Relaxed structures from a DFT study of the reaction SiH4(g) + H* → SiH3* + H2(g) (exchange with a surface group; the molecule's Si atom gives one of its own H atoms to the leaving group, and takes the surface's) at a surface Si atom on H-covered Si0.5Ge0.5(001)-2×1, strained to the lattice of Si (−2.0%)

They can include metastable forms and reference structures, such as a clean host or a free molecule. Learned potentials proposed many of the starting structures, and made any amorphous part.

A slab (Ge55H52Si58), relaxed in r2SCAN+rVV10 with the first 64 atoms held:
165
Lattice="15.3748 0 0 0 15.3748 0 0 0 27.5" pbc="T T F"
H 1.922 0.803 6.033
H 5.766 0.766 6
H 9.609 0.803 6.033
H 13.453 0.766 6
H 1.922 3.04 6.033
H 9.609 3.04 6.033
H 5.766 3.078 6
H 13.453 3.078 6
H 1.922 4.647 6.033
H 5.766 4.647 6.033
H 9.609 4.61 6
H 13.453 4.61 6
H 1.922 6.884 6.033
H 5.766 6.884 6.033
H 9.609 6.921 6
H 13.453 6.921 6
H 1.922 8.453 6
H 5.766 8.453 6
H 9.609 8.453 6
H 13.453 8.491 6.033
H 13.453 10.728 6.033
H 1.922 10.765 6
H 5.766 10.765 6
H 9.609 10.765 6
H 1.922 12.335 6.033
H 5.766 12.335 6.033
H 9.609 12.297 6
H 13.453 12.335 6.033
H 1.922 14.571 6.033
H 5.766 14.571 6.033
H 9.609 14.609 6
H 13.453 14.571 6.033
Si 1.922 1.922 7.018
Ge 5.766 1.922 7.018
Si 9.609 1.922 7.018
Ge 13.453 1.922 7.018
Si 1.922 5.766 7.018
Si 5.766 5.766 7.018
Ge 9.609 5.766 7.018
Ge 13.453 5.766 7.018
Ge 1.922 9.609 7.018
Ge 5.766 9.609 7.018
Ge 9.609 9.609 7.018
Si 13.453 9.609 7.018
Si 1.922 13.453 7.018
Si 5.766 13.453 7.018
Ge 9.609 13.453 7.018
Si 13.453 13.453 7.018
Si 0 1.922 8.424
Ge 3.844 1.922 8.424
Si 7.687 1.922 8.424
Ge 11.531 1.922 8.424
Ge 0 5.766 8.424
Si 3.844 5.766 8.424
Ge 7.687 5.766 8.424
Ge 11.531 5.766 8.424
Ge 0 9.609 8.424
Si 3.844 9.609 8.424
Si 7.687 9.609 8.424
Si 11.531 9.609 8.424
Ge 0 13.453 8.424
Ge 3.844 13.453 8.424
Si 7.687 13.453 8.424
Si 11.531 13.453 8.424
Si 7.684 0.002 9.784
Si 15.342 0.028 9.81
Ge 7.656 3.818 9.835
Si 11.58 3.843 9.827
Ge 15.319 3.814 9.841
Si 3.868 3.87 9.79
Ge 3.846 7.69 9.817
Ge 7.682 7.714 9.845
Ge 11.55 7.718 9.844
Si 15.371 7.688 9.818
Ge 3.854 11.499 9.838
Si 7.689 11.529 9.781
Si 11.539 11.532 9.777
Si 15.361 11.529 9.819
Ge 3.843 0 9.869
Ge 11.561 15.344 9.858
Si 1.894 7.712 11.143
Si 1.89 11.508 11.143
Si 9.613 11.535 11.103
Si 9.575 15.361 11.149
Si 1.869 0.02 11.153
Ge 1.952 3.824 11.155
Ge 9.642 3.817 11.169
Si 9.615 7.723 11.186
Si 13.492 0.001 11.288
Ge 5.721 3.85 11.311
Si 13.422 3.814 11.296
Ge 5.759 7.697 11.333
Ge 13.499 7.706 11.301
Ge 5.811 11.52 11.293
Ge 13.446 11.542 11.261
Ge 5.807 15.371 11.301
Si 1.927 1.898 12.511
Si 9.599 1.877 12.503
Ge 1.915 5.797 12.519
Ge 9.621 5.792 12.537
Si 1.905 9.611 12.479
Si 9.605 9.644 12.475
Ge 1.901 13.448 12.487
Si 9.586 13.438 12.453
Si 13.444 1.906 12.679
Si 13.489 9.631 12.718
Si 13.488 13.475 12.693
Ge 5.726 1.919 12.793
Ge 13.487 5.735 12.75
Ge 5.766 5.77 12.813
Ge 5.771 9.618 12.82
Ge 5.782 13.442 12.793
Ge 11.45 13.459 13.945
Ge 0.064 1.949 13.997
Si 3.683 1.903 14.043
Ge 11.449 1.924 13.998
Si 0.1 9.613 13.976
Si 3.68 9.604 14.014
Si 7.85 9.631 14.032
Ge 11.461 9.594 13.981
Si 0.067 13.421 14.008
Si 3.716 13.443 14.03
Si 7.844 13.428 14.022
Ge 7.805 1.892 14.067
Si 0.111 5.775 14.058
Ge 3.726 5.802 14.132
Ge 7.807 5.798 14.143
Ge 11.469 5.773 14.106
Si 0.655 7.721 15.248
Si 0.64 11.514 15.234
Ge 3.079 3.805 15.346
Si 10.888 3.82 15.312
Si 0.648 3.864 15.289
Si 10.854 7.723 15.306
Si 3.054 7.757 15.306
Si 8.462 7.767 15.314
Ge 3.08 11.525 15.283
Si 8.416 11.535 15.267
Ge 10.85 11.536 15.285
Ge 0.637 15.343 15.293
Si 8.404 15.313 15.288
Ge 3.124 15.351 15.312
Ge 10.835 15.358 15.306
Ge 8.462 3.82 15.391
H 0.077 7.761 16.625
H 0.068 11.491 16.613
H 7.852 11.538 16.648
H 0.062 3.831 16.661
H 11.482 3.753 16.679
H 5.764 5.985 16.651
H 3.557 7.834 16.709
H 7.934 7.844 16.708
H 11.416 7.801 16.686
H 3.636 11.504 16.714
H 11.452 11.564 16.697
H 7.84 15.287 16.669
H 11.442 15.321 16.715
H 0.053 15.359 16.714
H 3.684 15.355 16.741
H 3.635 3.75 16.775
H 7.908 3.769 16.821
Si 5.849 6.24 18.111
H 5.719 7.693 18.37
H 7.158 5.763 18.615
H 4.754 5.513 18.796

A slab (Ge55H52Si58), relaxed in r2SCAN+rVV10 with the first 64 atoms held:
165
Lattice="15.3748 0 0 0 15.3748 0 0 0 27.5" pbc="T T F"
H 1.922 0.803 6.033
H 5.766 0.766 6
H 9.609 0.803 6.033
H 13.453 0.766 6
H 1.922 3.04 6.033
H 9.609 3.04 6.033
H 5.766 3.078 6
H 13.453 3.078 6
H 1.922 4.647 6.033
H 5.766 4.647 6.033
H 9.609 4.61 6
H 13.453 4.61 6
H 1.922 6.884 6.033
H 5.766 6.884 6.033
H 9.609 6.921 6
H 13.453 6.921 6
H 1.922 8.453 6
H 5.766 8.453 6
H 9.609 8.453 6
H 13.453 8.491 6.033
H 13.453 10.728 6.033
H 1.922 10.765 6
H 5.766 10.765 6
H 9.609 10.765 6
H 1.922 12.335 6.033
H 5.766 12.335 6.033
H 9.609 12.297 6
H 13.453 12.335 6.033
H 1.922 14.571 6.033
H 5.766 14.571 6.033
H 9.609 14.609 6
H 13.453 14.571 6.033
Si 1.922 1.922 7.018
Ge 5.766 1.922 7.018
Si 9.609 1.922 7.018
Ge 13.453 1.922 7.018
Si 1.922 5.766 7.018
Si 5.766 5.766 7.018
Ge 9.609 5.766 7.018
Ge 13.453 5.766 7.018
Ge 1.922 9.609 7.018
Ge 5.766 9.609 7.018
Ge 9.609 9.609 7.018
Si 13.453 9.609 7.018
Si 1.922 13.453 7.018
Si 5.766 13.453 7.018
Ge 9.609 13.453 7.018
Si 13.453 13.453 7.018
Si 0 1.922 8.424
Ge 3.844 1.922 8.424
Si 7.687 1.922 8.424
Ge 11.531 1.922 8.424
Ge 0 5.766 8.424
Si 3.844 5.766 8.424
Ge 7.687 5.766 8.424
Ge 11.531 5.766 8.424
Ge 0 9.609 8.424
Si 3.844 9.609 8.424
Si 7.687 9.609 8.424
Si 11.531 9.609 8.424
Ge 0 13.453 8.424
Ge 3.844 13.453 8.424
Si 7.687 13.453 8.424
Si 11.531 13.453 8.424
Si 7.684 0.001 9.783
Si 15.342 0.028 9.811
Ge 7.657 3.818 9.835
Si 11.58 3.843 9.828
Ge 15.317 3.814 9.842
Si 3.867 3.87 9.789
Ge 3.845 7.69 9.816
Ge 7.683 7.714 9.844
Ge 11.55 7.718 9.844
Si 15.369 7.688 9.819
Ge 3.853 11.499 9.837
Si 7.69 11.529 9.78
Si 11.541 11.531 9.777
Si 15.361 11.529 9.819
Ge 3.842 0 9.868
Ge 11.562 15.344 9.858
Si 1.893 7.713 11.142
Si 1.889 11.508 11.143
Si 9.613 11.535 11.101
Si 9.575 15.361 11.147
Si 1.869 0.02 11.153
Ge 1.951 3.824 11.155
Ge 9.643 3.818 11.171
Si 9.615 7.721 11.187
Si 13.492 0.001 11.289
Ge 5.722 3.848 11.308
Si 13.421 3.817 11.3
Ge 5.759 7.697 11.331
Ge 13.498 7.705 11.304
Ge 5.811 11.522 11.29
Ge 13.447 11.541 11.263
Ge 5.807 15.37 11.299
Si 1.927 1.898 12.512
Si 9.599 1.876 12.501
Ge 1.913 5.797 12.517
Ge 9.623 5.792 12.543
Si 1.905 9.611 12.48
Si 9.605 9.646 12.472
Ge 1.901 13.448 12.487
Si 9.586 13.438 12.453
Si 13.444 1.907 12.681
Si 13.489 9.629 12.722
Si 13.488 13.476 12.694
Ge 5.725 1.918 12.79
Ge 13.485 5.737 12.759
Ge 5.768 5.769 12.807
Ge 5.77 9.619 12.815
Ge 5.782 13.442 12.791
Ge 11.449 13.459 13.945
Ge 0.065 1.95 13.999
Si 3.684 1.903 14.043
Ge 11.447 1.925 13.998
Si 0.102 9.611 13.98
Si 3.682 9.605 14.012
Si 7.848 9.632 14.026
Ge 11.458 9.593 13.98
Si 0.067 13.421 14.009
Si 3.717 13.443 14.029
Si 7.843 13.428 14.021
Ge 7.804 1.891 14.063
Si 0.113 5.777 14.062
Ge 3.727 5.802 14.124
Ge 7.805 5.796 14.144
Ge 11.465 5.775 14.121
Si 0.641 11.514 15.235
Ge 3.084 3.808 15.344
Si 10.884 3.816 15.319
Si 0.651 3.864 15.291
Si 0.667 7.721 15.254
Si 10.843 7.73 15.314
Si 3.069 7.755 15.307
Si 8.448 7.771 15.314
Ge 3.082 11.525 15.282
Si 8.415 11.534 15.265
Ge 10.848 11.535 15.284
Ge 0.638 15.343 15.293
Si 8.403 15.313 15.286
Ge 3.125 15.351 15.312
Ge 10.833 15.358 15.305
Ge 8.455 3.815 15.391
H 0.089 7.761 16.63
H 0.071 11.492 16.614
H 7.849 11.536 16.646
H 11.479 3.737 16.684
H 0.067 3.831 16.664
H 3.594 7.823 16.703
H 11.412 7.825 16.69
H 7.888 7.852 16.696
H 3.638 11.504 16.712
H 11.45 11.562 16.696
H 7.837 15.288 16.667
H 11.439 15.322 16.715
H 0.054 15.359 16.714
H 3.685 15.353 16.741
H 3.643 3.761 16.773
H 7.889 3.754 16.817
H 9.739 5.776 17.693
H 7.59 5.941 18.79
Si 9.046 6.169 18.944
H 9.305 7.602 19.214
H 9.561 5.345 20.064

A slab (Ge55H52Si58), relaxed in r2SCAN+rVV10 with the first 64 atoms held:
165
Lattice="15.3748 0 0 0 15.3748 0 0 0 27.5" pbc="T T F"
H 1.922 0.803 6.033
H 5.766 0.766 6
H 9.609 0.803 6.033
H 13.453 0.766 6
H 1.922 3.04 6.033
H 9.609 3.04 6.033
H 5.766 3.078 6
H 13.453 3.078 6
H 1.922 4.647 6.033
H 5.766 4.647 6.033
H 9.609 4.61 6
H 13.453 4.61 6
H 1.922 6.884 6.033
H 5.766 6.884 6.033
H 9.609 6.921 6
H 13.453 6.921 6
H 1.922 8.453 6
H 5.766 8.453 6
H 9.609 8.453 6
H 13.453 8.491 6.033
H 13.453 10.728 6.033
H 1.922 10.765 6
H 5.766 10.765 6
H 9.609 10.765 6
H 1.922 12.335 6.033
H 5.766 12.335 6.033
H 9.609 12.297 6
H 13.453 12.335 6.033
H 1.922 14.571 6.033
H 5.766 14.571 6.033
H 9.609 14.609 6
H 13.453 14.571 6.033
Si 1.922 1.922 7.018
Ge 5.766 1.922 7.018
Si 9.609 1.922 7.018
Ge 13.453 1.922 7.018
Si 1.922 5.766 7.018
Si 5.766 5.766 7.018
Ge 9.609 5.766 7.018
Ge 13.453 5.766 7.018
Ge 1.922 9.609 7.018
Ge 5.766 9.609 7.018
Ge 9.609 9.609 7.018
Si 13.453 9.609 7.018
Si 1.922 13.453 7.018
Si 5.766 13.453 7.018
Ge 9.609 13.453 7.018
Si 13.453 13.453 7.018
Si 0 1.922 8.424
Ge 3.844 1.922 8.424
Si 7.687 1.922 8.424
Ge 11.531 1.922 8.424
Ge 0 5.766 8.424
Si 3.844 5.766 8.424
Ge 7.687 5.766 8.424
Ge 11.531 5.766 8.424
Ge 0 9.609 8.424
Si 3.844 9.609 8.424
Si 7.687 9.609 8.424
Si 11.531 9.609 8.424
Ge 0 13.453 8.424
Ge 3.844 13.453 8.424
Si 7.687 13.453 8.424
Si 11.531 13.453 8.424
Si 7.684 0.002 9.784
Si 15.341 0.028 9.811
Ge 7.657 3.817 9.834
Si 11.581 3.842 9.827
Ge 15.318 3.814 9.841
Si 3.867 3.869 9.789
Ge 3.845 7.69 9.816
Ge 7.683 7.714 9.843
Ge 11.551 7.718 9.843
Si 15.37 7.688 9.818
Ge 3.853 11.499 9.837
Si 7.69 11.529 9.781
Si 11.54 11.531 9.778
Si 15.36 11.529 9.82
Ge 3.843 0 9.869
Ge 11.56 15.344 9.859
Si 1.893 7.713 11.143
Si 1.889 11.508 11.143
Si 9.613 11.535 11.103
Si 1.869 0.02 11.153
Ge 1.951 3.823 11.155
Ge 9.643 3.814 11.167
Si 9.616 7.724 11.184
Si 9.574 15.362 11.151
Si 13.491 0.001 11.29
Ge 5.721 3.847 11.308
Si 13.422 3.815 11.298
Ge 5.758 7.698 11.33
Ge 13.499 7.706 11.303
Ge 5.811 11.522 11.291
Ge 13.446 11.541 11.264
Ge 5.808 15.37 11.301
Si 1.927 1.898 12.512
Si 9.598 1.878 12.506
Ge 1.913 5.797 12.517
Ge 9.624 5.791 12.531
Si 1.905 9.611 12.48
Si 9.605 9.645 12.474
Ge 1.901 13.448 12.487
Si 9.586 13.437 12.455
Si 13.444 1.907 12.682
Si 13.488 9.629 12.724
Si 13.488 13.475 12.695
Ge 5.726 1.919 12.793
Ge 13.488 5.736 12.754
Ge 5.766 5.769 12.803
Ge 5.771 9.619 12.816
Ge 5.782 13.442 12.793
Ge 11.449 13.457 13.948
Ge 0.065 1.95 13.999
Si 3.684 1.903 14.044
Ge 11.447 1.925 14.002
Si 0.102 9.611 13.98
Si 3.682 9.605 14.012
Si 7.849 9.631 14.029
Ge 11.457 9.591 13.984
Si 0.067 13.421 14.009
Si 3.717 13.443 14.029
Si 7.843 13.427 14.023
Ge 7.804 1.894 14.072
Si 0.114 5.777 14.061
Ge 3.728 5.802 14.124
Ge 7.807 5.796 14.129
Ge 11.465 5.774 14.106
Si 0.641 11.514 15.235
Ge 3.083 3.808 15.343
Si 10.885 3.823 15.315
Si 0.651 3.864 15.291
Si 0.667 7.72 15.254
Si 10.843 7.72 15.309
Si 3.069 7.755 15.307
Si 8.446 7.763 15.31
Ge 3.082 11.525 15.282
Si 8.415 11.533 15.269
Ge 10.848 11.534 15.288
Ge 0.638 15.343 15.294
Si 8.403 15.312 15.29
Ge 3.125 15.351 15.312
Ge 10.834 15.357 15.307
Ge 8.458 3.827 15.392
H 0.089 7.761 16.63
H 0.071 11.492 16.614
H 7.848 11.534 16.649
H 0.067 3.832 16.663
H 11.479 3.759 16.682
H 3.594 7.823 16.702
H 7.869 7.822 16.685
H 11.427 7.796 16.679
H 3.638 11.504 16.712
H 11.451 11.561 16.7
H 7.839 15.284 16.671
H 11.44 15.32 16.717
H 0.054 15.359 16.715
H 3.685 15.354 16.741
H 3.642 3.762 16.773
H 7.9 3.796 16.822
H 9.713 9.006 18.527
H 9.562 6.59 18.57
Si 9.272 7.835 19.322
H 7.817 7.93 19.58
H 10.002 7.81 20.612

A slab (Ge55H50Si58), relaxed in r2SCAN+rVV10 with the first 64 atoms held:
163
Lattice="15.3748 0 0 0 15.3748 0 0 0 27.5" pbc="T T F"
H 1.922 0.803 6.033
H 5.766 0.766 6
H 9.609 0.803 6.033
H 13.453 0.766 6
H 1.922 3.04 6.033
H 9.609 3.04 6.033
H 5.766 3.078 6
H 13.453 3.078 6
H 1.922 4.647 6.033
H 5.766 4.647 6.033
H 9.609 4.61 6
H 13.453 4.61 6
H 1.922 6.884 6.033
H 5.766 6.884 6.033
H 9.609 6.921 6
H 13.453 6.921 6
H 1.922 8.453 6
H 5.766 8.453 6
H 9.609 8.453 6
H 13.453 8.491 6.033
H 13.453 10.728 6.033
H 1.922 10.765 6
H 5.766 10.765 6
H 9.609 10.765 6
H 1.922 12.335 6.033
H 5.766 12.335 6.033
H 9.609 12.297 6
H 13.453 12.335 6.033
H 1.922 14.571 6.033
H 5.766 14.571 6.033
H 9.609 14.609 6
H 13.453 14.571 6.033
Si 1.922 1.922 7.018
Ge 5.766 1.922 7.018
Si 9.609 1.922 7.018
Ge 13.453 1.922 7.018
Si 1.922 5.766 7.018
Si 5.766 5.766 7.018
Ge 9.609 5.766 7.018
Ge 13.453 5.766 7.018
Ge 1.922 9.609 7.018
Ge 5.766 9.609 7.018
Ge 9.609 9.609 7.018
Si 13.453 9.609 7.018
Si 1.922 13.453 7.018
Si 5.766 13.453 7.018
Ge 9.609 13.453 7.018
Si 13.453 13.453 7.018
Si 0 1.922 8.424
Ge 3.844 1.922 8.424
Si 7.687 1.922 8.424
Ge 11.531 1.922 8.424
Ge 0 5.766 8.424
Si 3.844 5.766 8.424
Ge 7.687 5.766 8.424
Ge 11.531 5.766 8.424
Ge 0 9.609 8.424
Si 3.844 9.609 8.424
Si 7.687 9.609 8.424
Si 11.531 9.609 8.424
Ge 0 13.453 8.424
Ge 3.844 13.453 8.424
Si 7.687 13.453 8.424
Si 11.531 13.453 8.424
Si 7.684 0.002 9.784
Si 15.341 0.028 9.811
Ge 7.656 3.818 9.835
Si 11.581 3.842 9.827
Ge 15.318 3.814 9.841
Si 3.867 3.869 9.789
Ge 3.845 7.69 9.816
Ge 7.683 7.715 9.844
Ge 11.55 7.718 9.843
Si 15.37 7.688 9.819
Ge 3.854 11.499 9.838
Si 7.69 11.529 9.781
Si 11.541 11.532 9.777
Si 15.361 11.529 9.82
Ge 3.843 0 9.868
Ge 11.561 15.344 9.859
Si 1.894 7.713 11.144
Si 1.89 11.507 11.144
Si 9.613 11.536 11.102
Si 9.574 15.362 11.15
Si 1.869 0.02 11.154
Ge 1.951 3.823 11.155
Ge 9.644 3.815 11.167
Si 9.616 7.724 11.186
Si 13.491 0.001 11.29
Ge 5.721 3.847 11.309
Si 13.422 3.815 11.298
Ge 5.758 7.699 11.33
Ge 13.498 7.706 11.303
Ge 5.811 11.52 11.292
Ge 13.446 11.541 11.263
Ge 5.807 15.371 11.3
Si 1.926 1.898 12.513
Si 9.598 1.878 12.505
Ge 1.913 5.797 12.518
Ge 9.625 5.79 12.533
Si 1.907 9.611 12.482
Si 9.606 9.647 12.474
Ge 1.901 13.448 12.487
Si 9.586 13.438 12.453
Si 13.443 1.907 12.683
Si 13.488 9.63 12.724
Si 13.488 13.475 12.695
Ge 5.726 1.919 12.793
Ge 13.486 5.735 12.753
Ge 5.764 5.77 12.805
Ge 5.772 9.617 12.82
Ge 5.781 13.442 12.791
Ge 11.448 13.458 13.947
Ge 0.065 1.949 14
Si 3.683 1.903 14.044
Ge 11.446 1.925 14.002
Si 0.102 9.611 13.98
Si 3.682 9.603 14.016
Si 7.853 9.628 14.03
Ge 11.457 9.594 13.986
Si 0.067 13.42 14.009
Si 3.716 13.442 14.03
Si 7.843 13.429 14.02
Ge 7.804 1.894 14.07
Si 0.112 5.776 14.061
Ge 3.727 5.803 14.127
Ge 7.807 5.798 14.128
Ge 11.465 5.772 14.109
Si 0.642 11.513 15.236
Ge 3.083 3.807 15.344
Si 10.882 3.821 15.316
Si 0.65 3.864 15.291
Si 0.662 7.72 15.252
Si 10.837 7.721 15.306
Si 3.063 7.754 15.31
Si 8.442 7.763 15.326
Ge 3.083 11.524 15.284
Si 8.412 11.535 15.266
Ge 10.845 11.537 15.289
Ge 0.637 15.342 15.294
Si 8.403 15.313 15.288
Ge 3.125 15.35 15.312
Ge 10.833 15.357 15.307
Ge 8.454 3.826 15.39
H 0.084 7.76 16.628
H 0.071 11.492 16.615
H 7.842 11.543 16.645
H 0.067 3.832 16.664
H 11.475 3.756 16.684
H 3.575 7.82 16.709
H 11.398 7.797 16.687
H 3.64 11.504 16.714
H 11.447 11.566 16.701
H 7.838 15.284 16.669
H 11.439 15.32 16.717
H 0.055 15.357 16.715
H 3.685 15.352 16.741
H 3.643 3.761 16.773
H 7.896 3.786 16.82
Si 7.611 7.871 17.505
H 6.137 8.061 17.49
H 7.924 6.615 18.235
H 8.23 9.01 18.232
